Relaxed structures: P4/nmm TaMoN(001) on Pm-3n V3Si(100)

5 cells of TaMoN(001) on 2 of V3Si(100), with [2-10] along [011]; the film is strained by −3.8% and −3.8% in the plane and +2.9% along its normal. The learned potential PET-MAD placed the film on the substrate, for up to three pairs of terminations. DFT then relaxed up to 6 Å on each side of the interface, with the rest of the substrate held and the rest of the film rigid, and the same atoms of each slab alone.

The interface (20 Mo, 20 N, 10 Si, 20 Ta and 30 V atoms), relaxed in r2SCAN+rVV10:
100
Lattice="4.6735 4.6735 0 -4.6735 4.6735 0 0 0 40.32" pbc="T T F"
V -0.003 2.335 6.814
V -0.003 7.009 6.814
Si -0.001 0.001 7.904
V -2.337 3.453 7.945
V 2.337 3.453 7.945
Si -0.001 4.674 7.904
V -2.337 5.894 7.956
V 2.336 5.894 7.956
V 0.002 2.338 8.95
V 0.002 7.012 8.95
V -3.494 4.676 10.223
V -1.176 4.676 10.223
V 1.18 4.676 10.223
V 3.498 4.676 10.223
Si -2.336 2.34 10.251
Si 2.338 2.34 10.251
V 0.002 2.337 11.388
V 0.002 7.01 11.388
Si 0 0.002 12.538
V -2.337 3.517 12.533
Si 0.003 4.674 12.538
V -2.333 5.834 12.535
V 2.334 3.518 12.556
V 2.342 5.833 12.556
V 0.002 2.339 13.719
V 0.001 7.012 13.745
V -3.52 4.67 14.847
V -1.151 4.683 14.847
Si 2.336 2.362 14.857
V 1.179 4.682 14.865
V 3.498 4.67 14.866
Si 2.34 6.989 14.854
V 0.001 7.013 16.147
V 0.002 2.34 16.203
V -2.255 3.582 17.002
V -2.42 5.771 17.007
Si 4.603 4.647 17.08
Si 0.072 4.707 17.078
V 2.27 3.394 17.35
V 2.407 5.963 17.349
Ta 0 2.347 18.961
N 1.878 3.265 19.446
N 2.796 6.103 19.444
N 0 7.021 19.616
Ta -2.836 3.32 19.674
N -0.898 4.126 19.666
Ta 3.76 4.217 19.711
N -3.776 5.243 19.665
Ta 0.913 5.151 19.708
Ta -1.838 6.05 19.682
Mo 1.854 3.28 21.658
Mo 2.819 6.09 21.656
Mo -0.924 4.186 21.758
Mo -3.751 5.183 21.758
Mo 0.001 7.021 21.77
Mo 0 2.348 23.339
Mo -2.801 3.275 23.317
Mo 3.725 4.227 23.303
Mo 0.947 5.143 23.304
Mo -1.873 6.094 23.317
Ta 1.869 3.283 25.201
Ta -0.935 4.217 25.201
Ta -3.739 5.152 25.201
Ta 2.804 6.087 25.201
Ta 0 7.021 25.201
N 0 2.348 25.568
N -2.804 3.282 25.568
N 3.739 4.217 25.568
N 0.934 5.152 25.568
N -1.87 6.086 25.568
N 1.869 3.283 27.501
N -0.935 4.218 27.501
N -3.739 5.153 27.501
N 2.804 6.087 27.501
N 0 7.022 27.501
Ta 0 2.349 27.864
Ta -2.804 3.283 27.864
Ta 3.738 4.218 27.864
Ta 0.934 5.153 27.864
Ta -1.87 6.087 27.864
Mo 1.868 3.282 29.714
Mo -0.936 4.217 29.714
Mo -3.74 5.151 29.714
Mo 2.802 6.086 29.714
Mo -0.002 7.021 29.714
Mo -0.003 2.347 31.298
Mo -2.807 3.282 31.298
Mo 3.736 4.216 31.298
Mo 0.932 5.151 31.298
Mo -1.872 6.086 31.298
Ta 1.866 3.279 33.208
Ta -0.938 4.214 33.208
Ta -3.742 5.149 33.208
Ta 2.801 6.083 33.208
Ta -0.003 7.018 33.208
N -0.003 2.343 33.565
N -2.807 3.278 33.565
N 3.736 4.213 33.565
N 0.932 5.147 33.565
N -1.872 6.082 33.565

The slab of Pm-3n V3Si(100) alone (10 Si and 30 V atoms), relaxed in r2SCAN+rVV10:
40
Lattice="4.6735 4.6735 0 -4.6735 4.6735 0 0 0 24" pbc="T T F"
V -0.003 2.335 6.846
V -0.003 7.009 6.846
Si -0.001 0.001 7.936
Si -0.001 4.674 7.936
V -2.337 3.453 7.978
V 2.337 3.453 7.978
V -2.337 5.894 7.988
V 2.336 5.894 7.988
V 0.002 2.338 8.982
V 0.002 7.012 8.982
Si -2.336 2.34 10.283
Si 2.338 2.34 10.283
V -3.494 4.676 10.255
V -1.176 4.676 10.255
V 1.18 4.676 10.255
V 3.498 4.676 10.255
V 0.002 2.337 11.42
V 0.002 7.01 11.42
V -2.334 3.514 12.584
V 2.339 3.515 12.584
Si -4.671 4.674 12.581
Si 0.002 4.674 12.581
V -2.334 5.835 12.584
V 2.339 5.834 12.584
V 0.003 2.337 13.751
V 0.003 7.011 13.752
Si -2.334 2.337 14.874
Si 2.339 2.339 14.873
V -3.513 4.675 14.898
V -1.156 4.675 14.897
V 1.157 4.675 14.897
V 3.522 4.674 14.897
V 0.003 2.338 16.222
V 0.002 7.011 16.222
V -2.335 3.615 17.081
V 2.339 3.627 17.08
V -2.334 5.733 17.079
V 2.34 5.722 17.079
Si -4.667 4.674 17.236
Si -0.001 4.675 17.236

The strained slab of P4/nmm TaMoN(001) alone (20 Mo, 20 N and 20 Ta atoms), relaxed in r2SCAN+rVV10:
60
Lattice="4.6735 4.6735 0 -4.6735 4.6735 0 0 0 28" pbc="T T F"
N 1.865 3.288 6.942
N -0.939 4.223 6.942
N -3.743 5.158 6.942
N 2.8 6.093 6.942
N -0.004 7.027 6.942
Ta -0.004 2.354 7.341
Ta -2.808 3.288 7.341
Ta 3.734 4.223 7.341
Ta 0.93 5.158 7.341
Ta -1.874 6.093 7.341
Mo 1.865 3.288 9.206
Mo -0.939 4.223 9.206
Mo -3.743 5.158 9.206
Mo 2.8 6.093 9.206
Mo -0.004 7.027 9.206
Mo -0.004 2.354 10.796
Mo -2.808 3.289 10.796
Mo 3.734 4.223 10.796
Mo 0.93 5.158 10.796
Mo -1.874 6.093 10.796
Ta 1.865 3.289 12.67
Ta -0.939 4.223 12.67
Ta -3.743 5.158 12.67
Ta 2.8 6.093 12.67
Ta -0.004 7.027 12.67
N -0.005 2.354 13.037
N -2.809 3.288 13.037
N 3.734 4.223 13.037
N 0.93 5.158 13.037
N -1.874 6.092 13.037
N 1.865 3.289 14.969
N -0.939 4.224 14.969
N -3.744 5.159 14.969
N 2.799 6.093 14.969
N -0.005 7.028 14.969
Ta -0.005 2.354 15.332
Ta -2.809 3.289 15.332
Ta 3.734 4.224 15.332
Ta 0.93 5.159 15.332
Ta -1.874 6.093 15.332
Mo 1.863 3.288 17.182
Mo -0.941 4.223 17.182
Mo -3.745 5.157 17.182
Mo 2.798 6.092 17.182
Mo -0.006 7.027 17.182
Mo -0.007 2.353 18.767
Mo -2.811 3.288 18.767
Mo 3.732 4.222 18.767
Mo 0.928 5.157 18.767
Mo -1.876 6.092 18.767
Ta 1.862 3.285 20.677
Ta -0.942 4.22 20.677
Ta -3.746 5.155 20.677
Ta 2.797 6.089 20.677
Ta -0.008 7.024 20.677
N -0.007 2.349 21.033
N -2.811 3.284 21.033
N 3.732 4.218 21.033
N 0.928 5.153 21.033
N -1.876 6.088 21.033

The interface (20 Mo, 20 N, 10 Si, 20 Ta and 30 V atoms), relaxed in r2SCAN+rVV10:
100
Lattice="4.6735 4.6735 0 -4.6735 4.6735 0 0 0 40.32" pbc="T T F"
Si 2.333 2.335 7.119
V -3.63 4.669 7.138
V -1.048 4.669 7.139
V 1.043 4.669 7.138
V 3.626 4.669 7.139
Si 2.333 7.008 7.119
V -0.002 2.336 8.101
V -0.002 7.01 8.101
V -2.339 3.516 9.386
V 2.335 3.516 9.386
Si -0.002 4.672 9.417
Si 4.671 4.672 9.417
V -2.341 5.828 9.389
V 2.332 5.828 9.389
V 0.001 2.336 10.513
V 0.001 7.009 10.513
Si -2.337 2.337 11.691
Si 2.337 2.337 11.691
V -3.505 4.673 11.691
V -1.168 4.673 11.691
V 1.168 4.673 11.691
V 3.505 4.673 11.691
V -0.004 2.359 12.894
V 0.004 6.987 12.894
Si 0 0 13.952
V -2.319 3.481 14.022
V 2.328 3.492 14.034
V -2.327 5.855 14.035
V 2.32 5.866 14.022
Si 0 4.673 14.107
V 0.025 2.38 15.234
V -0.025 6.966 15.234
V -3.417 4.633 16.154
V 3.417 4.714 16.154
Si -2.337 2.337 16.341
Si 2.337 2.336 16.376
V 1.075 4.611 16.684
V -1.074 4.735 16.681
V 0.144 1.64 17.438
V -0.143 7.707 17.439
N 1.394 4.214 19.153
N -1.395 5.134 19.154
N 0.443 1.401 19.358
N -2.337 2.337 19.378
Ta 2.336 2.337 19.351
N -0.444 7.946 19.358
Ta -0.475 3.312 19.505
Ta -3.213 4.213 19.461
Ta 3.212 5.135 19.459
Ta 0.474 6.036 19.507
Mo 0.48 1.4 21.467
Mo -2.337 2.337 21.535
Mo 1.412 4.199 21.46
Mo -1.413 5.148 21.461
Mo -0.482 7.948 21.467
Mo 2.337 2.337 23.074
Mo -0.46 3.273 23.059
Mo -3.27 4.212 23.066
Mo 3.269 5.136 23.066
Mo 0.46 6.074 23.058
Ta 0.467 1.403 24.945
Ta -2.337 2.337 24.945
Ta 1.402 4.207 24.945
Ta -1.402 5.141 24.945
Ta -0.468 7.946 24.945
N 2.336 2.337 25.312
N -0.468 3.272 25.312
N -3.272 4.206 25.312
N 3.271 5.141 25.312
N 0.467 6.076 25.312
N 0.467 1.403 27.245
N -2.337 2.338 27.245
N 1.401 4.207 27.245
N -1.403 5.142 27.245
N -0.468 7.946 27.245
Ta 2.336 2.338 27.608
Ta -0.468 3.273 27.608
Ta -3.272 4.207 27.608
Ta 3.271 5.142 27.608
Ta 0.467 6.077 27.608
Mo 0.465 1.402 29.458
Mo 1.4 4.206 29.458
Mo -1.404 5.141 29.458
Mo 2.335 7.01 29.458
Mo -0.469 7.945 29.458
Mo 2.334 2.336 31.042
Mo -0.47 3.271 31.042
Mo -3.274 4.206 31.042
Mo 3.268 5.14 31.042
Mo 0.464 6.075 31.042
Ta 0.464 1.399 32.952
Ta 1.399 4.203 32.952
Ta -1.406 5.138 32.952
Ta 2.333 7.008 32.952
Ta -0.471 7.942 32.952
N -0.47 3.267 33.309
N -3.274 4.202 33.309
N 3.268 5.137 33.309
N 0.464 6.071 33.309
N -2.34 7.006 33.309
